Relaxed surfaces of Rb2NaLiCa4I12 (C2/m)

Miller indices refer to the conventional cell with roughly a = 15.8 Å, b = 9.1 Å, c = 24.3 Å, beta = 102.5°. A slab's termination, or an adsorbate's site, needn't be the most stable one. Unless it was free, the lattice is the bulk crystal's, which may come from another functional.

A (001) slab (8 Ca, 24 I, 2 Li, 2 Na and 4 Rb atoms), relaxed in r2SCAN+rVV10:
40
Lattice="9.0426 0 0 4.5213 7.8343 0 0 0 37.1579" pbc="T T F"
I 2.223 1.312 8.302
I 6.82 1.312 8.302
I 9.043 5.242 8.29
I 4.521 5.255 8.293
Li 4.521 7.827 9.46
Ca 4.521 0.061 9.951
Ca 2.288 3.918 9.969
Ca 6.755 3.918 9.969
I 6.78 6.557 11.738
I 11.306 6.557 11.738
I 4.521 2.629 11.824
I 9.043 2.675 11.79
Rb 9.043 0.003 14.252
Rb 9.043 5.333 14.272
I 4.521 2.606 16.824
I 9.043 2.644 16.767
I 6.791 6.625 16.795
I 11.294 6.625 16.795
Ca 2.261 1.363 18.579
Ca 6.782 1.363 18.579
Na 4.521 5.28 18.579
Na 9.043 5.28 18.579
I 9.043 0.121 20.334
I 4.521 0.083 20.391
I 6.791 3.936 20.363
I 11.294 3.936 20.363
Rb 4.521 2.724 22.906
Rb 9.043 5.228 22.886
I 9.043 0.098 25.334
I 4.521 0.052 25.368
I 6.78 4.004 25.42
I 11.306 4.004 25.42
Ca 9.043 2.666 27.207
Ca 6.755 6.643 27.189
Ca 11.33 6.643 27.189
Li 4.521 2.734 27.697
I 2.299 1.414 28.856
I 6.744 1.414 28.856
I 4.521 5.306 28.865
I 9.043 5.319 28.868

A (112) slab (16 Ca, 48 I, 4 Li, 4 Na and 8 Rb atoms), relaxed in r2SCAN+rVV10 with the first 39 atoms held:
80
Lattice="9.0453 0 0 4.4664 30.2078 0 0 0 27.0206" pbc="T T F"
Rb 4.517 24.106 11.105
I 8.96 16.147 11.549
I 2.155 1.117 11.568
I 6.844 1.107 11.577
I 2.158 5.374 11.636
I 6.848 5.364 11.645
I 2.179 9.802 11.638
I 6.783 9.758 11.62
I 4.53 16.133 11.604
Ca 6.735 18.344 11.606
Na 11.257 18.344 11.606
I 8.939 20.556 11.609
I 6.686 26.931 11.593
I 11.29 26.887 11.575
Ca 4.446 29.109 11.555
Ca 9.023 7.579 11.658
I 4.509 20.542 11.664
Rb 8.952 12.583 12.108
Li 4.496 0.558 12.84
Rb 4.52 10.91 14.181
I 8.971 24.487 14.627
I 4.501 3.01 14.712
I 9.016 3.077 14.652
Ca 2.212 5.218 14.733
Ca 6.782 5.228 14.746
I 2.24 13.73 14.674
I 6.701 13.775 14.662
Ca 4.475 15.972 14.722
Na 8.997 15.972 14.722
I 4.456 24.59 14.667
Ca 6.738 26.725 14.711
Ca 11.212 26.716 14.697
I 4.448 28.933 14.732
I 4.493 7.353 14.777
I 9.023 7.456 14.817
I 6.709 18.213 14.769
I 11.293 18.168 14.781
I 8.979 28.866 14.791
Rb 4.429 21.034 15.263
I 9.024 3.198 7.785
I 8.97 29.503 7.791
Rb 9.091 15.77 8.026
I 4.495 11.955 8.078
I 4.491 7.734 8.249
I 11.169 18.685 8.213
I 4.504 3.427 8.348
I 9.015 12.017 8.294
I 6.762 22.96 8.292
I 9.022 7.802 8.428
I 6.794 18.592 8.403
I 11.201 23.022 8.42
I 4.447 29.252 8.398
Na 4.435 20.805 8.529
Ca 2.238 1.304 8.56
Ca 6.767 1.303 8.567
Ca 2.301 9.889 8.636
Ca 6.689 9.882 8.62
Ca 9.004 20.878 8.647
Rb 8.967 25.935 8.937
Li 4.507 5.579 10.214
Li 9.069 2.05 17.317
Rb 9.15 19.379 17.551
Li 4.317 24.592 17.611
Ca 8.969 24.292 17.674
Ca 4.508 2.731 17.801
I 2.267 5.024 17.837
I 6.658 5.099 17.849
I 4.432 11.424 17.84
Ca 2.154 13.518 17.76
Na 6.816 13.499 17.806
I 4.418 15.712 17.828
I 6.809 22.106 17.813
I 6.63 26.328 17.815
I 11.209 26.449 17.799
I 9.055 15.77 17.921
I 11.35 22.302 17.924
I 2.275 0.757 18.019
I 6.789 0.818 18.036
I 9.079 11.433 18.044
Rb 4.395 7.843 18.371

A (110) slab (16 Ca, 48 I, 4 Li, 4 Na and 8 Rb atoms), relaxed in r2SCAN+rVV10 with the first 40 atoms held:
80
Lattice="9.0453 0 0 4.4718 24.1759 0 0 0 32.0297" pbc="T T F"
I 6.701 21.408 12.346
I 4.502 9.402 12.377
I 11.286 21.375 12.379
I 9.032 9.376 12.463
Li 4.507 12.468 12.717
Ca 9.023 14.55 12.965
Rb 4.52 18.704 13.41
Ca 2.22 7.484 13.491
Ca 6.791 7.499 13.498
I 8.993 0.614 14.02
I 4.563 0.63 14.074
I 6.848 12.645 14.096
I 11.204 12.649 14.083
I 9.025 5.538 14.579
I 4.51 5.647 14.56
Na 6.737 22.893 15.157
Ca 11.26 22.893 15.157
I 9.023 16.073 15.735
I 4.493 15.964 15.754
I 2.155 8.966 16.219
I 6.844 8.962 16.231
I 4.44 20.98 16.24
I 9.055 20.997 16.295
Ca 6.782 14.126 16.823
Ca 11.257 14.112 16.817
Rb 4.482 2.907 16.904
Ca 9.025 7.06 17.349
Li 4.496 9.142 17.597
I 6.762 0.235 17.935
I 4.501 12.209 17.937
I 9.016 12.235 17.851
I 2.302 0.203 17.968
I 2.219 5.214 18.505
I 6.824 5.166 18.512
Rb 4.432 18.215 18.556
Na 4.477 22.466 19.05
Ca 9 22.466 19.05
Rb 9.096 2.541 19.543
I 11.309 15.542 19.594
I 6.704 15.59 19.587
I 4.499 16.535 7.806
I 9.012 16.526 7.823
I 2.22 9.561 8.222
I 6.767 9.595 8.229
Ca 6.71 14.924 9.168
Ca 11.324 14.952 9.182
Rb 9.023 3.672 9.473
Ca 4.501 8.182 9.561
Li 9.018 9.396 9.682
I 6.822 0.802 9.949
I 2.226 0.886 9.989
I 4.485 12.936 9.992
I 9.025 13.035 10.167
Rb 8.958 19.002 10.568
I 2.378 6.027 10.664
I 6.659 6.057 10.657
Ca 4.494 23.423 11.392
Na 8.971 23.42 11.389
Rb 4.55 3.336 11.741
I 6.792 16.447 11.812
I 11.212 16.501 11.811
I 6.849 20.416 19.915
I 11.164 20.481 19.95
I 9.028 8.594 20.095
I 4.521 8.676 20.278
Li 9.045 12.377 20.658
Ca 4.51 13.541 20.754
Ca 2.288 6.703 21.191
Ca 6.738 6.681 21.184
Rb 9.079 17.851 21.586
I 8.881 23.848 21.759
I 4.49 23.867 21.837
I 2.271 12.018 22.01
I 6.768 12.049 22.007
I 9.041 5.078 22.432
I 4.508 5.128 22.524
Ca 6.645 21.786 22.734
Na 11.277 21.824 22.852
I 4.51 19.821 23.493
I 8.894 20.314 24.13

A (110) slab (24 Ca, 72 I, 6 Li, 6 Na and 12 Rb atoms), relaxed in r2SCAN+rVV10 with the first 40 atoms held:
120
Lattice="9.0453 0 0 4.4718 24.1759 0 0 0 39.8148" pbc="T T F"
I 2.155 8.966 16.219
I 6.844 8.962 16.231
I 4.44 20.98 16.24
I 9.055 20.997 16.295
Ca 6.782 14.126 16.823
Ca 11.257 14.112 16.817
Rb 4.482 2.907 16.904
Ca 9.025 7.06 17.349
Li 4.496 9.142 17.597
I 6.762 0.235 17.935
I 4.501 12.209 17.937
I 9.016 12.235 17.851
I 2.302 0.203 17.968
I 2.219 5.214 18.505
I 6.824 5.166 18.512
Rb 4.432 18.215 18.556
Na 4.477 22.466 19.05
Ca 9 22.466 19.05
Rb 9.096 2.541 19.543
I 11.309 15.542 19.594
I 6.704 15.59 19.587
I 11.226 20.553 20.131
I 4.512 8.521 20.248
I 9.027 8.547 20.162
I 6.766 20.52 20.165
Li 9.032 11.613 20.502
Ca 4.503 13.695 20.75
Rb 9.046 17.849 21.195
Ca 2.271 6.644 21.283
Ca 6.746 6.629 21.276
I 8.945 23.935 21.805
I 2.328 11.79 21.881
I 6.684 11.794 21.868
I 4.515 23.951 21.859
I 9.035 4.792 22.345
I 4.505 4.683 22.364
Ca 6.74 22.038 22.942
Na 11.263 22.038 22.942
I 9.018 15.109 23.539
I 4.503 15.218 23.52
I 9.033 16.506 7.815
I 4.512 16.566 7.857
I 2.245 9.632 8.216
I 6.755 9.655 8.219
Ca 6.726 14.956 9.212
Ca 11.341 14.971 9.224
Rb 9.028 3.845 9.323
Ca 4.505 8.307 9.649
Li 9.023 9.457 9.626
I 6.839 0.982 9.969
I 2.211 1.085 10.028
I 4.506 12.959 10.033
I 9.036 13.059 10.204
Rb 9.017 19.024 10.487
I 2.401 6.101 10.66
I 6.645 6.13 10.651
Na 8.97 23.513 11.318
Ca 4.495 23.623 11.449
Rb 4.564 3.389 11.727
I 6.837 16.507 11.839
I 11.223 16.53 11.849
I 6.669 21.447 12.018
I 11.316 21.485 12.243
I 9.035 9.337 12.39
I 4.507 9.457 12.526
Li 4.51 12.435 12.742
Ca 9.031 14.56 13.01
Ca 2.208 7.486 13.515
Ca 6.812 7.497 13.52
Rb 4.54 18.753 13.462
I 4.564 0.63 14.074
I 6.857 12.661 14.067
I 11.201 12.657 14.059
I 8.998 0.699 14.169
I 9.029 5.511 14.537
I 4.513 5.626 14.512
Na 6.759 22.878 15.225
Ca 11.244 22.885 15.223
I 4.494 15.967 15.709
I 9.025 16.092 15.725
I 4.51 20.159 23.883
I 2.326 8.068 23.999
I 6.682 8.075 23.985
I 8.944 20.092 23.963
Ca 6.723 13.265 24.646
Ca 11.319 13.282 24.653
Rb 8.996 1.995 24.755
Ca 4.508 6.168 25.162
Li 9.023 8.348 25.375
I 9.026 11.3 25.575
I 4.493 11.369 25.626
I 11.191 23.542 25.735
I 6.76 23.558 25.702
I 2.402 4.155 26.284
I 6.683 4.242 26.286
Rb 8.909 17.256 26.493
Ca 4.445 21.63 26.709
Na 8.959 21.476 26.896
I 11.175 14.624 27.442
I 6.805 14.546 27.471
I 11.421 19.477 27.499
I 6.523 19.545 27.588
Rb 4.639 1.565 27.937
I 4.504 7.703 27.87
I 9.064 7.756 28.02
Li 4.537 11.361 28.429
Ca 9.036 12.478 28.499
Ca 2.218 5.75 28.902
Ca 6.824 5.807 28.924
Rb 4.505 16.847 29.26
I 4.297 22.756 29.549
I 2.263 11.04 29.782
I 6.804 10.966 29.777
I 8.956 22.678 29.799
I 9.031 4.167 30.215
I 4.53 4.349 30.379
Ca 11.169 20.586 30.399
Na 6.729 20.576 30.556
I 9.064 18.429 30.788
I 4.336 19.178 31.91

A (10-1) slab (16 Ca, 48 I, 4 Li, 4 Na and 8 Rb atoms), relaxed in r2SCAN+rVV10 with the first 33 atoms held:
80
Lattice="9.0426 0 0 0 26.1805 0 0 0 30.0321" pbc="T T F"
Rb 0 24.276 12.416
I 2.262 0.937 12.508
I 6.781 0.937 12.508
I 2.333 14.127 12.568
I 6.71 14.127 12.568
Na 0 3.109 13.037
Na 4.521 3.109 13.037
I 2.333 18.271 13.507
I 6.71 18.271 13.507
I 2.262 5.28 13.567
I 6.781 5.28 13.567
Rb 0 8.122 13.659
Ca 4.521 20.405 14.028
I 2.291 22.523 14.58
I 6.752 22.523 14.58
Rb 4.521 25.34 14.687
Li 0 18.511 14.891
I 4.521 11.335 15.141
I 0 11.417 15.18
Ca 2.28 13.515 15.608
Ca 6.762 13.515 15.608
I 4.521 15.624 16.023
I 0 15.676 16.11
I 4.521 2.494 16.182
I 0 2.554 16.193
Ca 2.261 4.663 16.633
Ca 6.782 4.663 16.633
I 0 6.832 17.084
I 4.521 6.771 17.073
I 4.521 19.83 17.156
I 0 19.882 17.243
Ca 2.241 21.991 17.658
Ca 6.802 21.991 17.658
I 4.521 8.612 7.743
I 0 8.554 7.823
Ca 2.217 10.478 8.632
Ca 6.825 10.478 8.632
I 4.521 25.845 8.554
I 0 12.672 8.745
I 0 25.632 8.894
I 4.521 12.62 8.966
I 4.521 17.224 9.399
Ca 2.249 1.465 9.505
Ca 6.794 1.465 9.505
I 0 3.615 9.757
I 4.521 3.628 9.803
I 0 16.875 9.851
I 0 21.038 10.428
Ca 2.253 18.906 10.537
Ca 6.79 18.906 10.537
I 4.521 21.116 10.98
Rb 4.521 6.973 11.092
Li 0 14.296 11.059
I 2.338 9.831 11.6
I 6.705 9.831 11.6
Ca 4.521 12.031 12.065
I 0 24.24 17.957
I 4.521 24.171 18.108
Rb 0 10.153 18.624
I 2.168 13.03 18.721
I 6.875 13.03 18.721
Li 4.521 16.509 18.694
Ca 0 15.359 19.174
Rb 4.521 1.305 19.649
I 2.275 4.166 19.773
I 6.767 4.166 19.773
I 2.259 17.119 19.992
I 6.784 17.119 19.992
Na 4.521 6.564 20.149
Na 0 6.462 20.227
Rb 4.521 11.138 20.704
I 2.294 21.573 20.724
I 6.748 21.573 20.724
I 2.227 8.444 20.915
I 6.816 8.444 20.915
Li 4.521 23.438 20.927
Ca 0 23.635 20.982
Rb 0 2.049 21.526
I 2.303 25.551 21.796
I 6.74 25.551 21.796

A (10-1) slab (24 Ca, 72 I, 6 Li, 6 Na and 12 Rb atoms), relaxed in r2SCAN+rVV10 with the first 32 atoms held:
120
Lattice="9.0426 0 0 0 26.1805 0 0 0 37.2233" pbc="T T F"
I 4.521 15.624 16.023
I 0 15.676 16.11
I 4.521 2.494 16.182
I 0 2.554 16.193
Ca 2.261 4.663 16.633
Ca 6.782 4.663 16.633
I 0 6.832 17.084
I 4.521 6.771 17.073
I 4.521 19.83 17.156
I 0 19.882 17.243
Ca 2.241 21.991 17.658
Ca 6.802 21.991 17.658
I 4.521 24.089 18.086
I 0 24.171 18.125
Li 4.521 16.995 18.375
Rb 0 10.166 18.578
I 2.23 12.983 18.686
I 6.812 12.983 18.686
Ca 0 15.101 19.238
Rb 4.521 1.204 19.607
I 2.259 4.046 19.699
I 6.783 4.046 19.699
I 2.189 17.235 19.759
I 6.854 17.235 19.759
Na 0 6.217 20.229
Na 4.521 6.217 20.229
I 2.189 21.379 20.698
I 6.854 21.379 20.698
I 2.259 8.388 20.758
I 6.783 8.388 20.758
Rb 4.521 11.23 20.85
Ca 0 23.513 21.219
I 4.521 8.557 7.76
I 0 8.455 7.939
Ca 2.218 10.411 8.671
Ca 6.824 10.411 8.671
I 0 12.603 8.715
I 0 25.624 8.786
I 4.521 25.701 8.777
I 4.521 12.565 8.971
I 4.521 17.076 9.46
Ca 2.249 1.381 9.62
Ca 6.793 1.381 9.62
I 0 3.544 9.814
I 4.521 3.553 9.816
I 0 16.768 9.875
I 0 20.875 10.25
Ca 2.264 18.778 10.576
Ca 6.778 18.778 10.576
Li 0 14.201 11.031
I 4.521 21.014 10.966
Rb 4.521 6.935 11.096
I 2.35 9.823 11.648
I 6.693 9.823 11.648
Ca 4.521 12.047 12.076
Rb 0 24.023 12.086
I 2.206 0.832 12.619
I 6.836 0.832 12.619
I 2.31 14.147 12.553
I 6.733 14.147 12.553
Na 4.521 3.047 12.993
Na 0 3.113 13.034
I 2.294 5.254 13.542
I 6.749 5.254 13.542
I 2.34 18.277 13.577
I 6.703 18.277 13.577
Rb 0 8.068 13.686
Ca 4.521 20.448 14.048
I 2.26 22.531 14.569
I 6.783 22.531 14.569
Rb 4.521 25.306 14.734
Li 0 18.429 14.96
I 0 11.411 15.183
I 4.521 11.357 15.162
Ca 2.276 13.519 15.6
Ca 6.766 13.519 15.6
I 2.229 25.647 21.776
I 6.814 25.647 21.776
Rb 0 2.274 21.855
Li 4.521 21.615 22.086
I 0 14.426 22.333
I 4.521 14.522 22.387
Ca 2.227 16.617 22.813
Ca 6.816 16.617 22.813
I 4.521 18.792 23.138
I 0 18.719 23.27
I 0 5.623 23.428
I 4.521 5.688 23.412
Ca 2.238 7.85 23.835
Ca 6.805 7.85 23.835
I 0 9.976 24.122
I 4.521 9.955 24.26
I 0 22.917 24.311
I 4.521 22.931 24.482
Ca 2.257 24.993 24.835
Ca 6.785 24.993 24.835
I 4.521 1.072 25.154
I 0 1.057 25.264
Rb 4.521 13.269 25.812
I 2.364 16.162 25.909
I 6.679 16.162 25.909
Li 0 19.505 25.951
Ca 4.521 18.521 26.245
Rb 0 4.447 26.947
Rb 4.521 4.496 26.879
I 2.241 7.296 26.92
I 6.802 7.296 26.92
Na 0 9.692 27.244
I 2.266 20.238 27.153
I 6.776 20.238 27.153
Na 4.521 9.525 27.507
Rb 0 14.265 27.921
I 2.192 24.607 27.9
I 6.85 24.607 27.9
I 2.284 11.562 28.034
I 6.758 11.562 28.034
Li 0 0.418 28.094
Ca 4.521 0.429 28.21
I 2.263 2.441 28.855
I 6.779 2.441 28.855

A (111) slab (16 Ca, 48 I, 4 Li, 4 Na and 8 Rb atoms), relaxed in r2SCAN+rVV10 with the first 32 atoms held:
80
Lattice="9.0453 0 0 -0.0536 26.2136 0 0 0 30.264" pbc="T T F"
I 2.319 7.899 12.541
I 6.675 7.907 12.53
I 2.176 20.938 12.527
I 6.76 20.896 12.55
Rb -0.005 18.04 12.74
Ca 4.5 5.751 13.044
I 2.299 3.597 13.592
I 6.739 3.645 13.599
Rb 4.571 0.784 13.796
Li 9.016 7.666 13.899
I 9.013 14.727 14.165
I 4.498 14.837 14.179
Ca 6.731 12.643 14.63
Ca 2.257 12.655 14.64
I 4.49 10.543 15.06
I 9.021 10.493 15.134
I 8.939 23.67 15.13
I 4.509 23.669 15.187
Na 2.212 21.521 15.653
Ca 6.735 21.521 15.653
I 8.96 19.373 16.119
I -0.013 6.285 16.245
I 4.502 6.335 16.172
I 4.53 19.372 16.176
Ca 2.22 4.173 16.666
Ca 6.791 4.185 16.676
I 9.025 1.991 17.127
I 4.51 2.101 17.141
Li 4.507 9.162 17.407
Rb 8.952 16.044 17.509
I 2.179 13.231 17.714
I 6.783 13.184 17.707
I 0.108 0.548 7.756
I 4.495 9.139 8.44
I 4.481 0.859 8.627
Na 6.722 24.972 8.602
Ca 2.289 24.963 8.722
I 4.46 22.715 8.843
I 9.022 9.482 8.929
I 0.073 22.684 9.004
I 9.019 5.346 9.228
Ca 2.253 7.397 9.527
Ca 6.743 7.4 9.519
I 4.5 5.199 9.967
Rb 4.349 19.249 9.991
I 2.225 16.358 10.424
Li -0.017 11.721 10.52
I 6.645 16.49 10.497
Rb 8.958 2.077 10.958
Ca 4.481 14.522 11.112
I 2.426 12.098 11.585
I 6.578 12.132 11.562
I 2.083 25.335 11.823
I 6.842 25.283 11.767
Na 4.476 23.149 11.936
Ca 8.989 23.078 12.03
Ca -0.019 11.104 18.214
Rb 4.417 25.046 18.634
I 2.149 8.922 18.733
I 6.864 8.91 18.733
I 6.677 21.96 18.915
Ca 4.476 19.667 19.131
Na 0 19.748 19.166
I 2.319 21.922 19.15
I 2.044 4.782 19.756
I 6.954 4.78 19.768
I 2.271 17.661 19.903
I 6.719 17.751 20.017
Rb 4.509 14.764 20.064
Ca 9.021 2.414 20.156
Li 4.496 5.16 20.745
Rb 8.987 24.086 20.81
I 6.779 0.529 20.907
I 2.223 0.556 20.942
I -0.024 11.671 21.322
Ca 2.227 9.441 21.711
Ca 6.773 9.438 21.709
I 4.501 11.551 21.99
I 4.499 7.404 22.4
I 9.023 7.801 22.935

A (10-1) slab (16 Ca, 48 I, 4 Li, 4 Na and 8 Rb atoms), relaxed in r2SCAN+rVV10 with the first 32 atoms held:
80
Lattice="9.0426 0 0 0 26.1805 0 0 0 30.2105" pbc="T T F"
I 2.259 2.171 12.526
I 6.783 2.171 12.526
I 2.189 15.162 12.467
I 6.854 15.162 12.467
Rb 4.521 5.013 12.618
Ca 0 17.296 12.987
I 2.23 19.414 13.539
I 6.812 19.414 13.539
Rb 0 22.232 13.647
Li 4.521 15.402 13.851
I 0 8.226 14.101
I 4.521 8.308 14.139
Ca 2.241 10.407 14.568
Ca 6.802 10.407 14.568
I 0 12.515 14.983
I 4.521 12.568 15.069
I 0 25.566 15.141
I 4.521 25.626 15.152
Ca 2.261 1.554 15.593
Ca 6.782 1.554 15.593
I 0 3.663 16.033
I 4.521 3.723 16.044
I 0 16.721 16.116
I 4.521 16.774 16.202
Ca 2.28 18.882 16.617
Ca 6.762 18.882 16.617
I 0 20.981 17.046
I 4.521 21.063 17.084
Li 0 13.887 17.334
Rb 4.521 7.057 17.538
I 2.291 9.875 17.646
I 6.752 9.875 17.646
I 0 22.677 7.683
I 4.521 22.57 7.758
I 0 14 8.309
Ca 2.266 24.518 8.581
Ca 6.776 24.518 8.581
I 0 0.522 8.814
I 4.521 0.485 8.769
I 4.521 13.607 8.842
I 4.521 17.757 9.156
Ca 2.253 15.672 9.47
Ca 6.789 15.672 9.47
I 0 17.897 9.905
Rb 0 3.982 10.214
I 2.238 6.736 10.341
I 6.804 6.736 10.341
Li 4.521 11.342 10.458
Rb 4.521 20.936 11.048
Ca 0 8.601 11.055
I 2.075 10.992 11.495
I 6.967 10.992 11.495
I 2.318 23.93 11.565
I 6.724 23.93 11.565
Na 0 0.01 11.987
Na 4.521 0.038 12.011
Ca 4.521 11.94 18.167
I 2.237 1.052 18.728
I 6.806 1.052 18.728
I 2.358 14.148 18.652
I 6.685 14.148 18.652
Rb 0 24.247 18.695
Na 0 3.466 19.103
Na 4.521 3.364 19.186
I 2.439 18.264 19.682
I 6.603 18.264 19.682
I 2.288 5.39 19.833
I 6.754 5.39 19.833
Rb 0 8.128 20.002
Ca 4.521 20.613 20.132
Rb 4.521 25.175 20.598
Li 0 17.886 20.726
I 2.282 22.472 20.889
I 6.761 22.472 20.889
I 4.521 11.384 21.26
Ca 2.268 13.599 21.633
Ca 6.775 13.599 21.633
I 0 11.494 21.846
I 0 15.64 22.345
I 4.521 15.278 22.805

A (20-1) slab (16 Ca, 48 I, 4 Li, 4 Na and 8 Rb atoms), relaxed in r2SCAN+rVV10 with the first 40 atoms held:
80
Lattice="9.0426 0 0 -4.5213 24.1667 0 0 0 31.996" pbc="T T F"
I -2.291 17.248 12.381
I 2.291 17.248 12.381
Rb 0 4.261 12.521
Na 0 0 12.922
Na 4.521 0 12.922
Rb 4.521 19.906 13.322
I 2.23 6.919 13.462
I 6.812 6.919 13.462
I 4.521 13.91 14.039
I 2.259 1.916 14.073
I 6.783 1.916 14.073
I 0 13.935 14.137
Li 4.521 10.842 14.359
Ca 0 8.776 14.62
Rb 4.521 4.601 15.007
Ca -2.241 15.824 15.161
Ca 2.241 15.824 15.161
I 4.521 22.644 15.74
I 2.189 10.659 15.752
I 6.854 10.659 15.752
I 0 22.698 15.769
I 4.521 17.7 16.194
I 0 17.767 16.256
Ca 2.261 0.414 16.817
Ca 6.782 0.414 16.817
I 0 7.228 17.378
I 4.521 7.295 17.439
I 0 2.296 17.865
I 4.521 2.351 17.893
I -2.189 14.335 17.882
I 2.189 14.335 17.882
Ca 2.241 9.17 18.472
Ca 6.802 9.17 18.472
Rb 4.521 20.394 18.627
Ca 0 16.218 19.014
Li 4.521 14.153 19.274
I 0 11.06 19.496
I 4.521 11.084 19.595
I -2.259 23.079 19.561
I 2.259 23.079 19.561
I 4.521 22.224 7.729
I 0 22 7.874
Ca -2.257 23.671 9.176
Ca 2.257 23.671 9.176
I 4.521 6.823 9.419
I 0 6.743 9.555
I -2.264 13.765 9.906
I 2.264 13.765 9.906
I 4.521 1.478 10.023
I 0 1.494 10.092
Rb 0 19.46 10.563
Ca 2.301 8.386 10.785
Ca 6.742 8.386 10.785
Ca 4.521 15.193 11.237
Li 0 13.83 11.342
I 4.521 10.39 11.651
I 0 10.307 11.829
I -2.22 22.168 11.832
I 2.22 22.168 11.832
I -2.196 18.152 20.128
I 2.196 18.152 20.128
Rb 4.521 5.022 20.367
Na 0 1.042 20.692
Na 4.521 0.978 20.705
I 2.346 7.767 21.298
I 6.696 7.767 21.298
Rb 0 20.754 21.351
I 0 14.731 21.796
I 2.294 2.657 21.966
I 6.749 2.657 21.966
I 4.521 14.643 21.973
Li 0 10.925 22.295
Ca 4.521 9.849 22.418
Rb 0 5.276 22.539
Ca -2.301 16.649 22.788
Ca 2.301 16.649 22.788
I 2.251 11.294 23.71
I 6.792 11.294 23.71
I 0 18.248 24.114
I 4.521 18.263 24.116

A (20-1) slab (24 Ca, 72 I, 6 Li, 6 Na and 12 Rb atoms), relaxed in r2SCAN+rVV10 with the first 34 atoms held:
120
Lattice="9.0426 0 0 -4.5213 24.1667 0 0 0 39.7864" pbc="T T F"
Ca 2.261 0.414 16.817
Ca 6.782 0.414 16.817
I 0 7.228 17.378
I 4.521 7.295 17.439
I 0 2.296 17.865
I 4.521 2.351 17.893
I -2.189 14.335 17.882
I 2.189 14.335 17.882
Ca 2.241 9.17 18.472
Ca 6.802 9.17 18.472
Rb 4.521 20.394 18.627
Ca 0 16.218 19.014
Li 4.521 14.153 19.274
I 0 11.06 19.496
I 4.521 11.084 19.595
I -2.259 23.079 19.561
I 2.259 23.079 19.561
I -2.23 18.076 20.171
I 2.23 18.076 20.171
Rb 4.521 5.089 20.312
Na 0 0.828 20.712
Na 4.521 0.828 20.712
Rb 0 20.734 21.112
I 2.291 7.747 21.253
I 6.752 7.747 21.253
I 0 14.738 21.829
I 2.262 2.743 21.863
I 6.781 2.743 21.863
I 4.521 14.763 21.928
Li 0 11.669 22.15
Ca 4.521 9.604 22.41
Rb 0 5.429 22.797
Ca -2.28 16.652 22.952
Ca 2.28 16.652 22.952
I 4.521 21.943 7.814
I 0 21.799 7.871
Ca -2.252 23.466 9.178
Ca 2.252 23.466 9.178
I 4.521 6.714 9.532
I 0 6.812 9.469
I -2.269 13.641 9.913
I 2.269 13.641 9.913
I 0 1.322 9.987
I 4.521 1.313 9.958
Rb 0 19.364 10.617
Ca 2.308 8.33 10.853
Ca 6.735 8.33 10.853
Li 0 13.745 11.315
Ca 4.521 15.02 11.299
I 4.521 10.342 11.685
I 0 10.265 11.853
I -2.209 22.083 11.892
I 2.209 22.083 11.892
Rb 0 4.233 12.149
I -2.369 17.179 12.326
I 2.369 17.179 12.326
Na 4.521 0.001 12.939
Na 4.521 24.114 12.89
Rb 4.521 19.82 13.423
I 2.185 6.826 13.512
I 6.857 6.826 13.512
I 2.227 1.902 14.032
I 6.815 1.902 14.032
I 0 13.945 14.096
I 4.521 13.852 14.189
Li 4.521 10.871 14.369
Ca 0 8.768 14.633
Rb 4.521 4.555 15.015
Ca -2.219 15.819 15.152
Ca 2.219 15.819 15.152
I 4.521 22.642 15.746
I 2.19 10.642 15.75
I 6.853 10.642 15.75
I 0 22.704 15.782
I 4.521 17.651 16.241
I 0 17.779 16.249
I 2.334 11.475 23.548
I 6.708 11.475 23.548
I 0 23.505 23.545
I 4.521 23.537 23.605
I 0 18.54 23.99
I 4.521 18.612 24.001
Ca 2.251 1.267 24.639
Ca 6.791 1.267 24.639
I 4.521 8.032 25.176
I 0 8.109 25.267
I 4.521 3.19 25.566
I 0 3.218 25.66
I -2.338 15.186 25.671
I 2.338 15.186 25.671
Ca 2.299 9.981 26.277
Ca 6.744 9.981 26.277
Rb 0 21.321 26.393
Ca 4.521 17.08 26.757
Li 0 14.919 27.035
I 0 11.969 27.22
I 4.521 11.869 27.324
I -2.266 23.994 27.468
I 2.266 23.994 27.468
I -2.333 19.032 27.867
I 2.333 19.032 27.867
Rb 0 5.911 28.172
Na 0 1.903 28.535
Na 4.521 2.005 28.454
I 2.154 8.673 29.126
I 6.889 8.673 29.126
Rb 4.521 21.619 29.161
I 4.521 15.598 29.538
I 0 15.514 29.705
I 2.239 3.6 29.765
I 6.804 3.6 29.765
Ca 0 10.834 30.122
Li 4.521 11.854 30.109
Rb 4.521 6.214 30.409
Ca -2.22 17.518 30.522
Ca 2.22 17.518 30.522
I -2.256 12.243 31.478
I 2.256 12.243 31.478
I 0 19.127 31.855
I 4.521 19.089 31.88
